Relaxed structures: I-42d MgSiAs2(001) on Pm-3m BaSnO3(110)

2 cells of MgSiAs2(001) on 3 of BaSnO3(110), with [010] along [1-10]; the film is strained by +4.8% and −1.2% in the plane and −2.3% along its normal. The learned potential PET-MAD placed the film on the substrate, for up to three pairs of terminations. DFT then relaxed up to 6 Å on each side of the interface, with the rest of the substrate held and the rest of the film rigid, and the same atoms of each slab alone.

The interface (36 As, 21 Ba, 18 Mg, 63 O, 18 Si and 21 Sn atoms), relaxed in r2SCAN+rVV10:
177
Lattice="0 5.8312 0 -12.3698 0 0 0 0 57.6" pbc="T T F"
O -10.307 4.471 6.78
O -6.184 4.471 6.78
O -2.061 4.471 6.78
Ba -8.245 5.684 7.789
Ba -4.122 5.684 7.789
Ba 0.001 5.684 7.789
O -8.245 2.621 7.932
O -4.122 2.621 7.932
O 0.001 2.621 7.932
Sn -10.307 2.974 8.029
Sn -6.183 2.974 8.029
Sn -2.06 2.974 8.029
O -10.308 1.304 9.228
O -6.185 1.304 9.228
O -2.061 1.304 9.228
O -10.312 4.23 9.601
O -6.188 4.23 9.601
O -2.065 4.23 9.601
O -8.247 0.017 10.859
O -4.124 0.017 10.859
O -0.001 0.017 10.859
Ba -8.249 2.889 10.91
Ba -4.126 2.889 10.91
Ba -0.003 2.889 10.91
Sn -10.309 5.826 10.863
Sn -6.185 5.826 10.863
Sn -2.062 5.826 10.863
O -10.308 1.458 12.332
O -6.185 1.458 12.332
O -2.062 1.458 12.332
O -10.308 4.373 12.332
O -6.185 4.373 12.332
O -2.062 4.373 12.332
Ba -8.246 0 13.79
Ba -4.123 0 13.79
Ba 0 0 13.79
Sn -10.308 2.916 13.79
O -8.246 2.916 13.79
Sn -6.185 2.916 13.79
O -4.123 2.916 13.79
Sn -2.062 2.916 13.79
O 0 2.916 13.79
O -10.308 1.458 15.248
O -6.185 1.458 15.248
O -2.062 1.458 15.248
O -10.308 4.373 15.248
O -6.185 4.373 15.248
O -2.062 4.373 15.248
Sn -10.308 0 16.706
O -8.246 0 16.706
Sn -6.185 0 16.706
O -4.123 0 16.706
Sn -2.062 0 16.706
O 0 0 16.706
Ba -8.246 2.916 16.706
Ba -4.123 2.916 16.706
Ba 0 2.916 16.706
O -10.308 1.458 18.164
O -6.185 1.458 18.164
O -2.062 1.458 18.164
O -10.308 4.373 18.164
O -6.185 4.373 18.164
O -2.062 4.373 18.164
Ba -8.246 0 19.621
Ba -4.123 0 19.621
Ba 0 0 19.621
Sn -10.308 2.916 19.621
O -8.246 2.916 19.621
Sn -6.185 2.916 19.621
O -4.123 2.916 19.621
Sn -2.062 2.916 19.621
O 0 2.916 19.621
O -10.308 1.458 21.079
O -6.185 1.458 21.079
O -2.062 1.458 21.079
O -10.308 4.373 21.079
O -6.185 4.373 21.079
O -2.062 4.373 21.079
Sn -10.295 0.01 22.501
O -8.259 0.013 22.516
Ba -8.181 2.909 22.506
Ba -0.036 2.911 22.526
Sn -2.072 5.824 22.536
O 0 5.784 22.512
Ba -4.16 2.889 22.553
Sn -6.183 5.818 22.553
O -4.109 5.828 22.554
O -6.188 4.27 23.893
O -1.921 1.437 23.983
O -10.314 4.492 24.028
O -10.406 1.407 24.073
O -6.255 1.351 24.078
O -2.055 4.399 24.15
O -8.305 2.935 25.148
O -4.167 2.669 25.19
Ba -12.361 5.798 25.261
Sn -10.28 2.992 25.354
O -12.273 3.085 25.43
Ba -8.163 5.824 25.387
Ba -4.124 5.782 25.437
Sn -2.127 2.85 25.546
Sn -6.193 2.995 25.567
O -6.126 4.782 26.587
O -9.971 3.732 27.264
O -3.075 3.905 27.282
As -1.745 1.162 27.527
As -7.008 1.947 27.868
Si -9.003 3.03 28.408
Mg -6.1 5.408 28.395
Si -2.808 2.923 28.554
Mg -0.063 0.191 29.203
As -4.345 1.397 29.729
As -10.378 1.583 29.744
As -7.933 4.429 29.942
As -1.647 4.222 30.136
Mg -6.09 2.874 30.984
Si -2.996 0.038 31.157
Si -9.139 0.158 31.167
Mg -12.085 2.926 31.282
As -1.411 1.283 32.429
As -4.561 4.598 32.413
As -7.593 1.354 32.477
As -10.644 4.712 32.474
Si -12.251 0.056 33.733
Si -6.066 0.056 33.733
Mg -9.154 2.969 33.765
Mg -2.969 2.969 33.765
As -10.947 1.507 35.048
As -4.762 1.507 35.048
As -7.362 4.428 35.049
As -1.177 4.428 35.049
Mg -9.155 0.054 36.337
Mg -2.97 0.054 36.337
Si -12.248 2.965 36.36
Si -6.063 2.965 36.36
As -7.608 1.72 37.656
As -1.423 1.72 37.656
As -10.706 4.219 37.652
As -4.521 4.219 37.652
Si -9.158 2.971 38.943
Si -2.973 2.971 38.943
Mg -12.247 0.053 38.975
Mg -6.062 0.053 38.975
As -10.454 1.513 40.259
As -4.269 1.513 40.259
As -7.854 4.423 40.258
As -1.669 4.423 40.258
Mg -12.248 2.97 41.547
Mg -6.063 2.97 41.547
Si -9.155 0.049 41.569
Si -2.97 0.049 41.569
As -7.614 1.304 42.862
As -1.429 1.304 42.862
As -10.7 4.635 42.866
As -4.515 4.635 42.866
Si -12.251 0.056 44.153
Si -6.066 0.056 44.153
Mg -9.154 2.969 44.185
Mg -2.969 2.969 44.185
As -10.931 1.506 45.434
As -4.746 1.506 45.434
As -7.375 4.446 45.495
As -1.19 4.446 45.495
Si -12.233 2.941 46.737
Si -6.048 2.941 46.737
Mg -9.193 0.08 46.809
Mg -3.009 0.08 46.809
As -7.569 1.728 48.103
As -1.384 1.728 48.103
As -10.744 4.19 48.11
As -4.559 4.19 48.11
Si -8.809 3.426 49.197
Si -2.623 3.426 49.197
Mg -6.415 5.505 49.414
Mg -0.23 5.505 49.414
As -8.386 4.758 50.869
As -2.201 4.758 50.869

The strained slab of I-42d MgSiAs2(001) alone (36 As, 18 Mg and 18 Si atoms), relaxed in r2SCAN+rVV10:
72
Lattice="0 5.8312 0 -12.3698 0 0 0 0 38.4" pbc="T T F"
As -2.977 1.538 7.615
As -6.846 1.962 7.647
Mg -5.928 5.341 8.372
Si -3.678 3.49 8.749
Si -8.627 2.527 8.814
Mg -0.805 0.719 8.924
As -4.22 1.199 9.721
As -10.569 1.446 9.652
As -7.971 4.484 9.823
As -1.714 4.279 9.876
Mg -6.09 2.893 10.694
Si -9.252 0.096 11.119
Mg -12.136 3.012 11.112
Si -2.887 5.766 11.256
As -7.577 1.338 12.325
As -1.372 1.315 12.401
As -4.568 4.531 12.377
As -10.674 4.636 12.464
Si -12.249 0.029 13.686
Si -6.064 0.029 13.686
Mg -9.152 2.942 13.718
Mg -2.967 2.942 13.718
As -10.945 1.48 15.001
As -4.76 1.48 15.001
As -7.36 4.402 15.002
As -1.175 4.402 15.002
Mg -9.154 0.028 16.29
Mg -2.969 0.028 16.29
Si -12.246 2.938 16.312
Si -6.061 2.938 16.312
As -7.606 1.693 17.609
As -1.421 1.693 17.609
As -10.704 4.192 17.605
As -4.519 4.192 17.605
Mg -12.245 0.026 18.928
Mg -6.06 0.026 18.928
Si -9.156 2.945 18.896
Si -2.971 2.945 18.896
As -10.453 1.486 20.212
As -4.268 1.486 20.212
As -7.853 4.396 20.21
As -1.668 4.396 20.21
Si -9.154 0.023 21.522
Si -2.969 0.023 21.522
Mg -12.246 2.943 21.5
Mg -6.061 2.943 21.5
As -7.612 1.277 22.815
As -1.427 1.277 22.815
As -10.699 4.609 22.819
As -4.514 4.609 22.819
Si -12.249 0.029 24.106
Si -6.064 0.029 24.106
Mg -9.152 2.942 24.138
Mg -2.967 2.942 24.138
As -10.929 1.479 25.387
As -4.744 1.479 25.387
As -7.373 4.419 25.448
As -1.188 4.419 25.448
Si -12.231 2.915 26.69
Si -6.046 2.915 26.69
Mg -9.192 0.053 26.762
Mg -3.007 0.053 26.762
As -7.567 1.701 28.056
As -1.382 1.701 28.056
As -10.742 4.164 28.063
As -4.557 4.164 28.063
Si -8.807 3.399 29.15
Si -2.622 3.399 29.15
Mg -6.413 5.478 29.367
Mg -0.229 5.478 29.367
As -8.384 4.731 30.821
As -2.2 4.731 30.821
